Relaxed surfaces of Ca3Mn4Mg21O32 (Cmmm)

Miller indices refer to the conventional cell with roughly a = 12.2 Å, b = 11.9 Å, c = 8.5 Å. A slab's termination, or an adsorbate's site, needn't be the most stable one. Unless it was free, the lattice is the bulk crystal's, which may come from another functional.

A (001) slab (6 Ca, 42 Mg, 8 Mn and 64 O atoms), relaxed in r2SCAN with the first 60 atoms held:
120
Lattice="8.5075 0 0 -0.1921 8.5053 0 0 0 30.1358" pbc="T T F"
O 6.346 2.113 11.769
O 1.97 6.392 11.769
O 0 0 11.936
Mg 2.101 0.015 11.935
O 4.254 0 11.873
Mg -0.033 2.101 11.935
O -0.096 4.253 11.873
Mg 8.348 6.404 11.935
Mg 6.214 8.49 11.935
Mg 4.215 2.121 11.971
Mg 6.29 4.243 11.971
Mg 2.025 4.262 11.971
Mg 4.1 6.384 11.971
O 4.158 4.253 12.051
O 2.084 2.131 12.168
O 6.232 6.374 12.168
Mg 0 0 14.101
Ca 4.254 0 14.101
O 2.029 0.214 14.101
O 0.169 2.034 14.101
Mn 2.078 2.125 14.101
O 3.991 2.205 14.101
O 2.114 4.04 14.101
Ca -0.096 4.253 14.101
Mg 4.158 4.253 14.101
O 6.201 4.466 14.101
O 4.325 6.3 14.101
Mn 6.238 6.38 14.101
O 8.147 6.472 14.101
O 6.286 8.291 14.101
O 2.084 2.131 16.035
O 6.232 6.374 16.035
Mg 4.215 2.121 16.231
Mg 6.29 4.243 16.231
Mg 2.025 4.262 16.231
O 4.158 4.253 16.152
Mg 4.1 6.384 16.231
O 0 0 16.267
Mg 2.101 0.015 16.268
O 4.254 0 16.329
Mg -0.033 2.101 16.268
O -0.096 4.253 16.329
Mg 8.348 6.404 16.268
Mg 6.214 8.49 16.268
O 6.346 2.113 16.433
O 1.97 6.392 16.433
Mg 0 0 18.363
Mg 4.254 0 18.363
O 6.406 0.179 18.363
O 4.452 2.029 18.363
Mn 6.367 2.093 18.363
O 8.281 2.097 18.363
O 6.387 4.009 18.363
Mg -0.096 4.253 18.363
Ca 4.158 4.253 18.363
O 1.928 4.497 18.363
O 0.034 6.408 18.363
Mn 1.948 6.413 18.363
O 3.863 6.476 18.363
O 1.91 8.326 18.363
O 2.081 2.128 7.544
O 6.234 6.377 7.544
O 4.158 4.253 7.581
O 4.254 0 7.741
O -0.096 4.253 7.741
O 0 0 7.783
Mg 2.112 0.091 7.824
Mg 0.043 2.114 7.824
Mg 4.134 2.099 7.756
Mg 2.005 4.18 7.756
Mg 6.311 4.325 7.756
Mg 4.181 6.407 7.756
Mg 8.272 6.392 7.824
Mg 6.203 8.414 7.824
O 6.351 2.108 7.873
O 1.964 6.398 7.873
Mg 4.254 0 9.834
O 4.454 2.027 9.842
Mn 6.365 2.095 9.832
O 6.389 4.007 9.842
Mg -0.096 4.253 9.834
Ca 4.158 4.253 9.819
O 1.926 4.499 9.842
Mn 1.951 6.411 9.832
O 3.861 6.478 9.842
Mg 0 0 9.851
O 6.398 0.183 9.859
O 8.277 2.105 9.859
O 0.039 6.4 9.859
O 1.918 8.322 9.859
O 6.345 2.114 20.286
O 1.97 6.392 20.286
O 0 0 20.424
O 4.254 0 20.464
Mg 6.377 0.016 20.455
Mg 4.253 2.095 20.504
Mg 8.444 2.13 20.455
Mg 6.317 4.206 20.504
O -0.096 4.253 20.464
Mg 1.999 4.299 20.504
Mg -0.128 6.375 20.455
Mg 4.063 6.41 20.504
Mg 1.939 8.49 20.455
O 2.091 2.139 20.577
O 4.158 4.253 20.557
O 6.224 6.366 20.577
Mn 2.078 2.125 22.391
Mn 6.238 6.38 22.391
Mg 0 0 22.502
O 2.038 0.26 22.526
O 0.213 2.043 22.526
O 8.102 6.462 22.526
O 6.278 8.246 22.526
O 3.941 2.202 22.57
O 2.112 3.989 22.57
Mg 4.158 4.253 22.57
O 6.203 4.516 22.57
O 4.375 6.303 22.57
Ca 4.254 0 22.908
Ca -0.096 4.253 22.908

A (110) slab (6 Ca, 42 Mg, 8 Mn and 64 O atoms), relaxed in r2SCAN with the first 60 atoms held:
120
Lattice="8.5075 0 0 0 8.5246 0 0 0 30.2268" pbc="T T F"
O 1.91 0 11.828
O 6.286 4.262 11.792
Mg 4.062 0 12.007
Mg 8.315 0 12.007
O 4.062 2.034 12.007
Mg 1.909 2.096 12.021
Mg 6.214 2.096 11.992
O 8.315 2.097 12.007
Ca 4.062 4.262 12.007
Mg 8.315 4.262 12.007
Mg 1.909 6.429 12.021
Mg 6.214 6.429 11.992
O 8.315 6.428 12.007
O 4.062 6.49 12.007
O 6.213 0 12.186
O 1.837 4.262 12.221
O 4.26 0 14.036
O 8.484 4.262 14.04
Mn 6.175 0 14.099
O 8.089 0 14.104
O 6.154 1.931 14.12
Mg 4.023 2.133 14.128
Mg 8.283 2.096 14.108
O 1.891 2.329 14.138
Mn 1.886 4.262 14.132
O 1.891 6.196 14.138
Mg 4.023 6.392 14.128
Mg 8.283 6.429 14.108
O 6.154 6.594 14.12
O 3.799 4.262 14.211
O 6.195 0 16.015
O 1.922 4.262 16.046
Mg 6.098 2.133 16.25
Mg 6.098 6.392 16.25
Ca 3.966 0 16.259
Mg 8.219 0 16.259
O 8.219 2.034 16.259
Mg 1.833 2.133 16.269
O 3.966 2.212 16.259
Mg 3.966 4.262 16.259
Ca 8.219 4.262 16.259
O 3.966 6.313 16.259
Mg 1.833 6.392 16.269
O 8.219 6.49 16.259
O 1.736 0 16.503
O 6.009 4.262 16.472
O 4.132 4.262 18.307
Mn 1.756 0 18.419
O 8.35 0 18.415
O 1.778 1.931 18.398
Mg 3.908 2.133 18.391
Mg 8.156 2.096 18.411
O 6.04 2.329 18.381
Mn 6.045 4.262 18.387
O 6.04 6.196 18.381
Mg 3.908 6.392 18.391
Mg 8.156 6.429 18.411
O 1.778 6.594 18.398
O 3.671 0 18.483
O 7.955 4.262 18.478
Ca 4.097 0 7.491
O 6.321 0 7.506
O 2.077 4.262 7.494
Ca 8.37 4.262 7.504
O 8.353 2.044 7.85
O 4.095 2.209 7.826
Mg 4.064 4.262 7.831
O 4.095 6.316 7.826
O 8.353 6.481 7.85
O 1.869 0 7.945
Mg 8.301 0 7.889
Mg 6.234 2.007 7.922
Mg 1.975 2.258 7.94
O 6.149 4.262 7.897
Mg 1.975 6.266 7.94
Mg 6.234 6.518 7.922
O 4.325 4.262 9.826
O 0.027 0 9.946
Mn 1.94 0 9.907
O 3.847 0 9.904
O 1.955 1.928 9.939
Mg 4.092 2.09 9.893
Mg 8.341 2.14 9.919
O 6.213 2.334 9.92
Mn 6.229 4.262 9.87
O 8.132 4.262 9.897
O 6.213 6.191 9.92
Mg 4.092 6.434 9.893
Mg 8.341 6.385 9.919
O 1.955 6.596 9.939
O 1.723 0 20.33
O 6.097 4.262 20.296
Mg 3.835 0 20.528
Mg 8.154 0 20.512
O 3.873 2.031 20.506
Mg 1.724 2.083 20.519
Mg 6.027 2.117 20.485
O 8.127 2.104 20.491
Mg 8.103 4.262 20.523
Mg 1.724 6.442 20.519
Mg 6.027 6.407 20.485
O 8.127 6.421 20.491
O 3.873 6.493 20.506
O 6.009 0 20.619
Ca 3.905 4.262 20.571
O 1.64 4.262 20.677
Mn 5.993 0 22.441
Mn 1.686 4.262 22.504
O 4.114 0 22.611
O 7.857 0 22.573
O 5.983 1.876 22.552
Mg 8.102 2.128 22.594
O 1.708 2.373 22.569
O 8.325 4.262 22.603
O 1.708 6.152 22.569
Mg 8.102 6.396 22.594
O 5.983 6.648 22.552
Mg 3.831 2.078 22.651
Mg 3.831 6.446 22.651
O 3.526 4.262 22.795
